Relaxed structures from a DFT study of interstitial Li at the intrinsic stacking fault on (111) in SiC (F-43m)

They can include metastable forms, forms that only their symmetry keeps from distorting, and reference structures, such as a clean host or a free molecule. Many lattices were held, and may come from another functional. Learned potentials proposed many of the starting structures, and made any amorphous part.

A periodic cell with the fault and a point defect at one site (132 C, 1 Li and 132 Si atoms, charge +1), relaxed in r2SCAN:
265
Lattice="9.2362 -5.3325 0 0 10.6651 0 0 0 27.6685" pbc="T T T"
C 4.619 -2.665 1.877
C 7.698 -2.666 1.877
C 0 0.001 1.877
C 3.079 0.001 1.877
C 6.158 0.001 1.877
C 1.54 2.668 1.877
C 4.618 2.668 1.877
C 7.697 2.667 1.877
C 0 5.334 1.876
C 3.079 5.334 1.877
C 6.158 5.334 1.876
C 1.54 8 1.877
Si 6.159 -3.554 2.505
Si 1.54 -0.888 2.505
Si 4.619 -0.888 2.505
Si 7.698 -0.888 2.505
Si 0.001 1.778 2.505
Si 3.079 1.779 2.505
Si 6.158 1.779 2.505
Si 1.54 4.445 2.505
Si 4.619 4.445 2.505
Si 7.697 4.445 2.504
Si 0 7.111 2.504
Si 3.079 7.112 2.505
C 6.158 -3.554 4.39
C 1.54 -0.888 4.39
C 4.619 -0.888 4.39
C 7.698 -0.888 4.39
C 0.001 1.778 4.39
C 3.079 1.779 4.39
C 6.158 1.779 4.39
C 1.54 4.445 4.39
C 4.619 4.445 4.39
C 7.697 4.445 4.39
C 0 7.111 4.39
C 3.079 7.111 4.39
Si 7.698 -4.443 5.015
Si 3.079 -1.776 5.015
Si 6.158 -1.777 5.015
Si 1.54 0.89 5.015
Si 4.619 0.89 5.015
Si 7.697 0.89 5.015
Si 0.001 3.556 5.015
Si 3.079 3.556 5.015
Si 6.158 3.556 5.015
Si 1.54 6.223 5.015
Si 4.619 6.223 5.015
Si 0 8.889 5.015
C 7.697 -4.444 6.902
C 3.079 -1.777 6.902
C 6.158 -1.777 6.902
C 1.54 0.889 6.902
C 4.618 0.889 6.902
C 7.697 0.889 6.902
C 0 3.555 6.902
C 3.079 3.556 6.902
C 6.157 3.555 6.902
C 1.54 6.222 6.902
C 4.618 6.222 6.902
C 0 8.888 6.902
Si 4.618 -2.666 7.525
Si 7.697 -2.666 7.525
Si 0 0 7.525
Si 3.079 0 7.526
Si 6.157 0 7.525
Si 1.54 2.666 7.525
Si 4.618 2.666 7.525
Si 7.697 2.667 7.524
Si 0 5.333 7.525
Si 3.079 5.333 7.525
Si 6.158 5.333 7.525
Si 1.54 7.999 7.525
C 4.618 -2.666 9.415
C 7.697 -2.667 9.414
C 0.001 0 9.415
C 3.079 0 9.416
C 6.157 0 9.415
C 1.54 2.665 9.415
C 4.618 2.665 9.415
C 7.697 2.666 9.414
C 0 5.332 9.414
C 3.079 5.333 9.414
C 6.158 5.332 9.414
C 1.54 7.999 9.415
Si 6.157 -3.555 10.034
Si 1.54 -0.889 10.036
Si 4.618 -0.889 10.036
Si 7.696 -0.889 10.034
Si 0 1.777 10.035
Si 3.079 1.777 10.036
Si 6.157 1.777 10.035
Si 1.54 4.443 10.034
Si 4.618 4.443 10.034
Si 7.697 4.443 10.034
Si 0 7.11 10.034
Si 3.079 7.11 10.035
C 6.157 -3.554 11.924
C 1.54 -0.889 11.929
C 4.618 -0.889 11.929
C 7.696 -0.889 11.924
C 0 1.777 11.927
C 3.079 1.776 11.929
C 6.158 1.777 11.926
C 1.54 4.442 11.924
C 4.618 4.442 11.924
C 7.698 4.444 11.924
C 0.001 7.111 11.924
C 3.079 7.109 11.927
Si 9.235 -1.775 12.546
Si 7.7 0.888 12.546
Si 6.159 3.557 12.546
Si 1.538 6.219 12.546
Si 4.62 6.219 12.546
Si 7.694 6.221 12.546
Si 6.157 -1.778 12.551
Si 1.539 0.889 12.552
Si 4.619 0.889 12.552
Si 3.079 3.554 12.551
Si 0 8.887 12.551
Si 3.079 8.886 12.552
C 6.156 -1.777 14.45
C 9.233 -1.772 14.441
C 7.703 0.889 14.441
C 6.161 3.56 14.441
C 1.536 6.215 14.441
C 4.621 6.215 14.441
C 7.691 6.222 14.441
C 1.535 0.891 14.454
C 4.622 0.891 14.454
C 3.079 3.553 14.45
C 0.001 8.888 14.45
C 3.079 8.883 14.454
Si 9.22 -3.546 15.047
Si 6.174 1.787 15.047
Si 3.079 7.091 15.047
Si 1.539 -0.889 15.072
Si 4.619 -0.889 15.072
Si 7.694 -0.885 15.071
Si 3.079 1.778 15.072
Si 1.537 4.44 15.071
Si 4.62 4.44 15.071
Si 7.699 4.447 15.071
Si 0.004 7.11 15.07
Si 6.153 7.11 15.071
C 9.173 -3.519 16.944
C 6.22 1.814 16.944
C 3.079 7.038 16.944
C 1.551 -0.882 16.98
C 4.607 -0.882 16.98
C 7.687 -0.877 16.968
C 3.079 1.764 16.98
C 1.533 4.43 16.968
C 4.624 4.43 16.968
C 7.706 4.456 16.968
C 0.015 7.112 16.968
C 6.142 7.112 16.968
Si 1.415 0.961 17.545
Si 4.742 0.96 17.545
Si 3.079 8.744 17.545
Si 6.155 -1.776 17.603
Si 9.219 -1.756 17.601
Si 7.724 0.893 17.6
Si 3.079 3.553 17.603
Si 6.174 3.577 17.6
Si 1.529 6.196 17.6
Si 4.628 6.196 17.6
Si 7.67 6.225 17.6
Si 0.002 8.889 17.603
Li 3.078 0 18.222
C 7.697 -4.442 19.483
C 3.079 -1.766 19.475
C 6.159 -1.778 19.485
C 9.235 -1.778 19.484
C 1.549 0.884 19.475
C 4.609 0.884 19.475
C 7.697 0.891 19.483
C 3.079 3.557 19.485
C 6.159 3.555 19.483
C 9.235 3.555 19.485
C 1.54 6.221 19.483
C 4.617 6.221 19.484
Si 4.623 -2.667 20.118
Si 7.697 -2.666 20.12
Si 6.161 -0.003 20.118
Si 1.541 2.671 20.118
Si 4.616 2.671 20.118
Si 7.697 2.667 20.12
Si 0 5.333 20.121
Si 3.079 5.333 20.12
Si 6.157 5.333 20.121
Si 9.233 5.329 20.118
Si 1.535 7.998 20.118
Si 3.079 0.001 20.265
C 4.618 -2.664 22.002
C 7.698 -2.666 22.001
C 0.002 0.001 22.002
C 6.156 0.001 22.002
C 1.54 2.666 22.002
C 4.617 2.666 22.002
C 7.696 2.667 22.001
C 0 5.333 22.001
C 3.079 5.334 22.002
C 6.158 5.333 22.001
C 1.54 8.001 22.002
C 3.079 0.001 22.075
Si 6.159 -3.555 22.636
Si 7.698 -0.889 22.636
Si -0.001 1.779 22.637
Si 6.158 1.779 22.637
Si 9.235 1.777 22.636
Si 1.539 4.446 22.636
Si 4.618 4.446 22.636
Si 7.695 4.444 22.636
Si 3.079 7.11 22.637
Si 4.635 -0.898 22.659
Si 3.079 1.798 22.659
Si 1.523 9.768 22.659
C 6.158 -3.554 24.517
C 4.622 -0.89 24.53
C 7.697 -0.888 24.517
C 0.001 1.778 24.517
C 3.079 1.783 24.53
C 6.157 1.778 24.517
C 1.54 4.445 24.517
C 4.618 4.445 24.517
C 7.697 4.444 24.517
C 0 7.111 24.517
C 3.079 7.111 24.517
C 1.536 9.775 24.529
Si 7.697 -4.443 25.149
Si 7.697 0.889 25.149
Si 0.001 3.556 25.149
Si 6.157 3.556 25.149
Si 1.539 6.223 25.149
Si 4.619 6.222 25.149
Si 6.162 -1.779 25.155
Si 1.537 0.891 25.155
Si 4.62 0.891 25.155
Si 3.079 3.561 25.155
Si 9.232 3.554 25.155
Si 3.079 8.886 25.155
C 7.697 -4.443 27.031
C 3.079 -1.777 27.034
C 6.16 -1.778 27.035
C 1.539 0.89 27.034
C 4.619 0.89 27.034
C 7.697 0.89 27.031
C 0.001 3.556 27.031
C 3.079 3.558 27.035
C 6.157 3.556 27.031
C 9.235 3.555 27.035
C 1.54 6.223 27.031
C 4.619 6.223 27.031
Si 4.619 -2.666 27.663
Si 7.699 -2.666 27.663
Si 0 0.001 27.663
Si 3.079 0.001 27.663
Si 6.159 0.001 27.663
Si 1.54 2.668 27.663
Si 4.618 2.668 27.663
Si 7.696 2.667 27.663
Si 0 5.334 27.661
Si 3.079 5.335 27.663
Si 6.158 5.333 27.661
Si 1.539 7.999 27.663

A periodic cell with the fault and a point defect at one site (132 C, 1 Li and 132 Si atoms, charge +1), relaxed in r2SCAN:
265
Lattice="9.2362 -5.3325 0 0 10.6651 0 0 0 27.6685" pbc="T T T"
C 4.619 -2.666 1.873
C 7.698 -2.666 1.873
C 0.001 0 1.873
C 3.08 0 1.873
C 6.159 0 1.873
C 1.54 2.666 1.873
C 4.619 2.666 1.873
C 7.698 2.667 1.873
C 0.001 5.333 1.872
C 3.08 5.333 1.873
C 6.159 5.333 1.872
C 1.541 7.999 1.873
Si 6.159 -3.555 2.499
Si 1.541 -0.888 2.499
Si 4.619 -0.889 2.499
Si 7.698 -0.888 2.499
Si 0.001 1.778 2.499
Si 3.08 1.778 2.499
Si 6.159 1.778 2.498
Si 1.54 4.444 2.499
Si 4.619 4.444 2.499
Si 7.698 4.444 2.498
Si 0.001 7.11 2.498
Si 3.08 7.11 2.499
C 6.159 -3.555 4.386
C 1.54 -0.889 4.386
C 4.619 -0.889 4.386
C 7.698 -0.889 4.386
C 0.001 1.778 4.386
C 3.08 1.778 4.386
C 6.158 1.777 4.386
C 1.54 4.444 4.386
C 4.619 4.444 4.386
C 7.698 4.444 4.386
C 0.001 7.11 4.386
C 3.08 7.11 4.386
Si 7.698 -4.444 5.009
Si 3.08 -1.777 5.01
Si 6.159 -1.777 5.009
Si 1.54 0.889 5.01
Si 4.619 0.889 5.01
Si 7.697 0.889 5.009
Si 0.001 3.555 5.009
Si 3.08 3.555 5.009
Si 6.158 3.555 5.009
Si 1.54 6.222 5.009
Si 4.619 6.222 5.009
Si 0.001 8.888 5.009
C 7.698 -4.443 6.898
C 3.079 -1.777 6.9
C 6.158 -1.777 6.899
C 1.54 0.889 6.9
C 4.619 0.889 6.9
C 7.697 0.889 6.898
C 0.001 3.555 6.898
C 3.079 3.556 6.899
C 6.158 3.555 6.898
C 1.54 6.222 6.898
C 4.619 6.222 6.898
C 0 8.888 6.899
Si 4.619 -2.666 7.521
Si 7.698 -2.666 7.52
Si 0.001 0 7.52
Si 3.079 0 7.522
Si 6.158 0 7.52
Si 1.541 2.667 7.521
Si 4.618 2.667 7.521
Si 7.697 2.666 7.52
Si 0.001 5.333 7.518
Si 3.079 5.334 7.52
Si 6.158 5.333 7.518
Si 1.54 8 7.52
C 4.619 -2.666 9.413
C 7.699 -2.666 9.412
C 0.001 0 9.413
C 3.079 0 9.416
C 6.158 0 9.413
C 1.541 2.667 9.413
C 4.618 2.667 9.413
C 7.696 2.666 9.412
C 0.001 5.333 9.408
C 3.079 5.334 9.412
C 6.158 5.333 9.408
C 1.54 7.999 9.413
Si 6.159 -3.556 10.028
Si 1.539 -0.889 10.032
Si 4.62 -0.889 10.032
Si 7.7 -0.888 10.028
Si 0.001 1.778 10.032
Si 3.079 1.779 10.032
Si 6.157 1.778 10.032
Si 1.539 4.446 10.028
Si 4.62 4.446 10.028
Si 7.696 4.444 10.028
Si 0 7.109 10.028
Si 3.079 7.111 10.032
C 4.621 -0.89 11.929
C 7.702 -0.888 11.919
C 0.002 1.777 11.927
C 3.079 1.781 11.929
C 6.156 1.777 11.927
C 9.234 1.774 11.919
C 1.538 4.449 11.92
C 4.62 4.449 11.92
C 7.693 4.444 11.92
C 3.079 7.112 11.927
C 6.161 7.107 11.919
C 1.537 9.775 11.929
Si 3.079 -1.777 12.549
Si 6.17 -1.784 12.532
Si 1.539 0.889 12.549
Si 4.619 0.889 12.549
Si 7.696 0.887 12.549
Si 9.225 3.549 12.532
Si 0.003 3.556 12.549
Si 3.079 3.57 12.533
Si 6.155 3.556 12.549
Si 1.538 6.225 12.549
Si 4.62 6.224 12.549
Si 7.699 6.219 12.549
C 6.197 -1.799 14.428
C 7.692 0.883 14.447
C 9.197 3.533 14.428
C 0.009 3.555 14.447
C 3.079 3.601 14.428
C 6.149 3.555 14.447
C 1.537 6.23 14.447
C 4.622 6.23 14.447
C 7.702 6.216 14.447
C 3.079 -1.768 14.459
C 1.546 0.886 14.458
C 4.611 0.886 14.458
Si 4.695 -0.932 15.021
Si 3.079 1.867 15.021
Si 1.462 9.733 15.021
Si 9.234 -3.553 15.082
Si 7.713 -0.889 15.079
Si 6.16 1.78 15.082
Si 9.228 1.765 15.079
Si 7.681 4.444 15.079
Si 1.533 4.459 15.079
Si 4.626 4.459 15.079
Si 3.079 7.109 15.082
Si 6.167 7.098 15.079
Li 3.079 0 16.184
C 6.154 -3.553 16.97
C 9.221 -3.545 16.974
C 4.622 -0.89 16.965
C 7.695 -0.885 16.97
C 3.079 1.782 16.965
C 6.173 1.787 16.974
C 1.538 4.441 16.97
C 4.619 4.441 16.971
C 7.699 4.448 16.971
C 0.004 7.112 16.97
C 3.079 7.093 16.974
C 1.536 9.775 16.965
Si 6.163 -1.78 17.607
Si 9.232 -1.77 17.608
Si 1.491 0.917 17.641
Si 4.667 0.918 17.642
Si 7.706 0.89 17.607
Si 3.079 3.562 17.606
Si 6.162 3.563 17.607
Si 9.231 3.553 17.607
Si 1.536 6.215 17.607
Si 4.622 6.215 17.608
Si 7.688 6.223 17.608
Si 3.079 8.833 17.642
C 7.696 -4.443 19.488
C 6.157 -1.776 19.486
C 1.536 0.891 19.5
C 4.622 0.892 19.5
C 7.699 0.889 19.487
C 0 3.557 19.488
C 3.079 3.554 19.485
C 6.158 3.557 19.487
C 1.539 6.221 19.488
C 4.619 6.221 19.488
C 0.001 8.889 19.486
C 3.079 8.884 19.5
Si 4.624 -2.67 20.128
Si 7.698 -2.666 20.122
Si 3.079 0.001 20.125
Si 6.165 -0.002 20.128
Si 1.538 2.674 20.128
Si 4.62 2.674 20.128
Si 7.697 2.667 20.122
Si 0 5.333 20.124
Si 3.079 5.333 20.122
Si 6.158 5.333 20.124
Si 9.229 5.331 20.128
Si 1.534 7.994 20.128
C 4.62 -2.667 22.004
C 7.697 -2.666 22.002
C 0 0 22.004
C 3.08 0 22.002
C 6.159 0 22.004
C 1.54 2.667 22.004
C 4.619 2.668 22.004
C 7.698 2.666 22.002
C 0.001 5.332 22.004
C 3.08 5.332 22.002
C 6.158 5.333 22.004
C 1.539 7.998 22.004
Si 6.159 -3.555 22.636
Si 1.539 -0.889 22.636
Si 4.62 -0.889 22.636
Si 7.699 -0.889 22.636
Si 0 1.778 22.635
Si 3.08 1.778 22.636
Si 6.159 1.778 22.635
Si 1.54 4.445 22.636
Si 4.619 4.445 22.636
Si 7.697 4.443 22.636
Si 0 7.109 22.636
Si 3.08 7.109 22.635
C 6.159 -3.555 24.516
C 1.54 -0.889 24.516
C 4.619 -0.889 24.516
C 7.698 -0.889 24.516
C 0.001 1.777 24.515
C 3.08 1.777 24.516
C 6.158 1.778 24.515
C 1.541 4.444 24.516
C 4.619 4.444 24.516
C 7.698 4.444 24.516
C 0.001 7.11 24.516
C 3.08 7.11 24.515
Si 7.698 -4.444 25.146
Si 3.08 -1.778 25.146
Si 6.159 -1.777 25.147
Si 1.54 0.889 25.146
Si 4.619 0.889 25.146
Si 7.698 0.889 25.146
Si 0.001 3.555 25.146
Si 3.08 3.555 25.146
Si 6.158 3.555 25.146
Si 1.54 6.221 25.146
Si 4.619 6.222 25.146
Si 0.001 8.887 25.146
C 7.698 -4.443 27.028
C 3.08 -1.778 27.028
C 6.158 -1.777 27.029
C 1.541 0.889 27.029
C 4.619 0.889 27.028
C 7.698 0.889 27.028
C 0.001 3.555 27.028
C 3.08 3.555 27.029
C 6.159 3.555 27.028
C 1.541 6.222 27.028
C 4.619 6.221 27.029
C 0.001 8.888 27.029
Si 4.619 -2.666 27.657
Si 7.698 -2.666 27.657
Si 0.001 0 27.657
Si 3.08 0 27.656
Si 6.159 0 27.656
Si 1.54 2.666 27.657
Si 4.619 2.667 27.657
Si 7.698 2.666 27.657
Si 0.001 5.333 27.656
Si 3.08 5.333 27.657
Si 6.159 5.333 27.656
Si 1.54 7.999 27.657

A periodic cell with the fault and a point defect at one site (132 C, 1 Li and 132 Si atoms, charge +1), relaxed in r2SCAN:
265
Lattice="9.2362 -5.3325 0 0 10.6651 0 0 0 27.6685" pbc="T T T"
C 4.618 -2.666 1.879
C 7.697 -2.666 1.879
C 0 0 1.879
C 3.079 0 1.879
C 6.158 0 1.879
C 1.539 2.666 1.879
C 4.618 2.667 1.879
C 7.697 2.667 1.879
C 0 5.333 1.879
C 3.079 5.333 1.879
C 6.158 5.333 1.879
C 1.539 7.999 1.879
Si 6.158 -3.555 2.501
Si 1.539 -0.888 2.501
Si 4.618 -0.888 2.5
Si 7.697 -0.889 2.5
Si 0 1.778 2.501
Si 3.079 1.778 2.501
Si 6.158 1.778 2.5
Si 1.539 4.444 2.5
Si 4.618 4.444 2.5
Si 7.697 4.444 2.501
Si 0 7.111 2.501
Si 3.079 7.111 2.5
C 6.158 -3.554 4.392
C 1.539 -0.888 4.393
C 4.618 -0.888 4.391
C 7.697 -0.889 4.391
C 0 1.778 4.393
C 3.079 1.778 4.392
C 6.158 1.778 4.391
C 1.54 4.444 4.391
C 4.619 4.445 4.391
C 7.697 4.444 4.393
C 0 7.11 4.392
C 3.078 7.111 4.391
Si 7.697 -4.443 5.011
Si 3.079 -1.777 5.011
Si 6.156 -1.776 5.01
Si 1.54 0.889 5.011
Si 4.619 0.89 5.01
Si 7.697 0.888 5.01
Si 0 3.556 5.011
Si 3.08 3.556 5.01
Si 6.157 3.555 5.011
Si 1.54 6.22 5.01
Si 4.617 6.223 5.01
Si 0 8.888 5.011
C 7.696 -4.443 6.907
C 3.079 -1.777 6.904
C 6.155 -1.776 6.902
C 1.541 0.89 6.907
C 4.621 0.891 6.902
C 7.697 0.886 6.902
C 0 3.556 6.904
C 3.082 3.557 6.902
C 6.157 3.555 6.904
C 1.539 6.219 6.902
C 4.616 6.223 6.902
C 0 8.887 6.907
Si 4.618 -2.666 7.525
Si 7.693 -2.661 7.516
Si 0 0 7.516
Si 3.086 0.002 7.516
Si 6.158 0 7.525
Si 1.544 2.672 7.516
Si 4.618 2.667 7.525
Si 7.695 2.66 7.516
Si 0 5.333 7.525
Si 3.079 5.333 7.525
Si 6.151 5.334 7.516
Si 1.542 7.993 7.516
C 4.619 -2.666 9.42
C 7.686 -2.653 9.411
C 0 0 9.415
C 3.096 0.004 9.411
C 6.158 0 9.418
C 1.551 2.68 9.411
C 4.617 2.666 9.42
C 7.691 2.65 9.411
C 0 5.334 9.42
C 3.079 5.333 9.418
C 6.14 5.336 9.411
C 1.545 7.983 9.411
Si 6.154 -3.553 10.045
Si 1.599 -0.923 9.997
Si 4.629 -0.891 10.046
Si 7.694 -0.878 10.046
Si 0 1.847 9.997
Si 3.083 1.78 10.045
Si 6.15 1.77 10.046
Si 4.608 4.442 10.046
Si 7.637 4.41 9.997
Si 1.543 4.455 10.046
Si 0 7.106 10.045
Si 3.086 7.102 10.046
Li 0 0 11.31
C 6.14 -3.545 11.935
C 1.544 -0.891 11.938
C 4.616 -0.884 11.934
C 7.694 -0.893 11.934
C 0 1.784 11.938
C 3.096 1.788 11.935
C 6.163 1.778 11.934
C 1.542 4.439 11.934
C 4.621 4.449 11.934
C 7.692 4.441 11.938
C 0 7.09 11.935
C 3.074 7.11 11.934
Si 7.637 -4.409 12.623
Si 3.087 -1.782 12.576
Si 6.151 -1.769 12.576
Si 1.6 0.924 12.623
Si 4.629 0.891 12.576
Si 7.693 0.879 12.576
Si 0 3.565 12.576
Si 3.086 3.564 12.576
Si 6.15 3.551 12.576
Si 1.543 6.212 12.576
Si 4.608 6.223 12.576
Si 0 8.819 12.623
C 7.691 -4.44 14.481
C 3.078 -1.776 14.46
C 6.156 -1.776 14.462
C 1.546 0.893 14.481
C 4.62 0.891 14.462
C 7.698 0.887 14.462
C 0 3.555 14.46
C 3.081 3.556 14.462
C 6.159 3.556 14.46
C 1.539 6.22 14.462
C 4.617 6.223 14.462
C 0 8.881 14.482
Si 6.147 -3.548 15.112
Si 1.545 -0.891 15.109
Si 4.619 -0.886 15.101
Si 7.695 -0.889 15.101
Si 0 1.784 15.109
Si 3.09 1.784 15.112
Si 6.16 1.777 15.101
Si 1.541 4.443 15.101
Si 4.618 4.446 15.101
Si 7.692 4.441 15.109
Si 0 7.099 15.112
Si 3.077 7.11 15.101
C 6.155 -3.553 16.991
C 1.54 -0.888 16.989
C 4.618 -0.888 16.986
C 7.697 -0.889 16.986
C 0 1.778 16.989
C 3.081 1.779 16.991
C 6.159 1.778 16.986
C 1.54 4.444 16.986
C 4.619 4.445 16.986
C 7.697 4.444 16.989
C 0 7.108 16.991
C 3.078 7.111 16.986
Si 7.696 -4.443 17.62
Si 3.08 -1.778 17.62
Si 6.157 -1.775 17.62
Si 1.541 0.89 17.62
Si 4.62 0.889 17.62
Si 7.696 0.888 17.62
Si 0 3.557 17.619
Si 3.08 3.557 17.62
Si 6.157 3.555 17.62
Si 1.541 6.221 17.62
Si 4.617 6.222 17.62
Si 0 8.887 17.62
C 7.697 -4.443 19.498
C 3.079 -1.777 19.498
C 6.158 -1.776 19.498
C 1.54 0.889 19.498
C 4.619 0.889 19.499
C 7.697 0.889 19.499
C 0 3.556 19.498
C 3.079 3.556 19.499
C 6.158 3.555 19.498
C 1.54 6.221 19.499
C 4.618 6.222 19.499
C 0 8.888 19.498
Si 4.618 -2.666 20.129
Si 7.697 -2.665 20.129
Si 0 0.001 20.129
Si 3.079 0 20.129
Si 6.158 0.001 20.13
Si 1.54 2.667 20.129
Si 4.618 2.667 20.129
Si 7.697 2.667 20.129
Si 0 5.333 20.129
Si 3.079 5.333 20.13
Si 6.157 5.333 20.129
Si 1.54 7.999 20.129
C 4.618 -2.666 22.01
C 7.697 -2.666 22.01
C 0 0.001 22.01
C 3.079 0 22.01
C 6.158 0 22.011
C 1.54 2.667 22.01
C 4.618 2.667 22.01
C 7.697 2.667 22.01
C 0 5.333 22.01
C 3.079 5.333 22.011
C 6.158 5.333 22.01
C 1.54 7.999 22.01
Si 6.158 -3.555 22.639
Si 1.54 -0.888 22.639
Si 4.618 -0.888 22.639
Si 7.697 -0.888 22.639
Si 0 1.778 22.639
Si 3.079 1.778 22.639
Si 6.158 1.778 22.639
Si 1.54 4.444 22.639
Si 4.618 4.444 22.639
Si 7.697 4.444 22.639
Si 0 7.111 22.639
Si 3.079 7.11 22.639
C 6.158 -3.555 24.523
C 1.54 -0.888 24.522
C 4.618 -0.888 24.523
C 7.697 -0.888 24.523
C 0 1.778 24.522
C 3.079 1.778 24.523
C 6.158 1.778 24.523
C 1.539 4.444 24.523
C 4.618 4.444 24.523
C 7.697 4.444 24.522
C 0 7.111 24.523
C 3.079 7.11 24.523
Si 7.697 -4.443 25.149
Si 3.079 -1.777 25.149
Si 6.158 -1.777 25.149
Si 1.539 0.889 25.148
Si 4.618 0.889 25.149
Si 7.697 0.889 25.149
Si 0 3.555 25.149
Si 3.079 3.555 25.149
Si 6.158 3.555 25.149
Si 1.539 6.222 25.149
Si 4.618 6.222 25.149
Si 0 8.888 25.148
C 7.697 -4.443 27.035
C 3.079 -1.777 27.035
C 6.158 -1.777 27.035
C 1.539 0.889 27.035
C 4.618 0.889 27.035
C 7.697 0.889 27.035
C 0 3.555 27.035
C 3.079 3.555 27.035
C 6.158 3.555 27.035
C 1.539 6.222 27.035
C 4.618 6.222 27.035
C 0 8.888 27.035
Si 4.618 -2.666 27.659
Si 7.697 -2.666 27.659
Si 0 0 27.659
Si 3.079 0 27.659
Si 6.158 0 27.659
Si 1.539 2.667 27.659
Si 4.618 2.667 27.659
Si 7.697 2.667 27.659
Si 0 5.333 27.659
Si 3.079 5.333 27.659
Si 6.158 5.333 27.659
Si 1.539 7.999 27.659
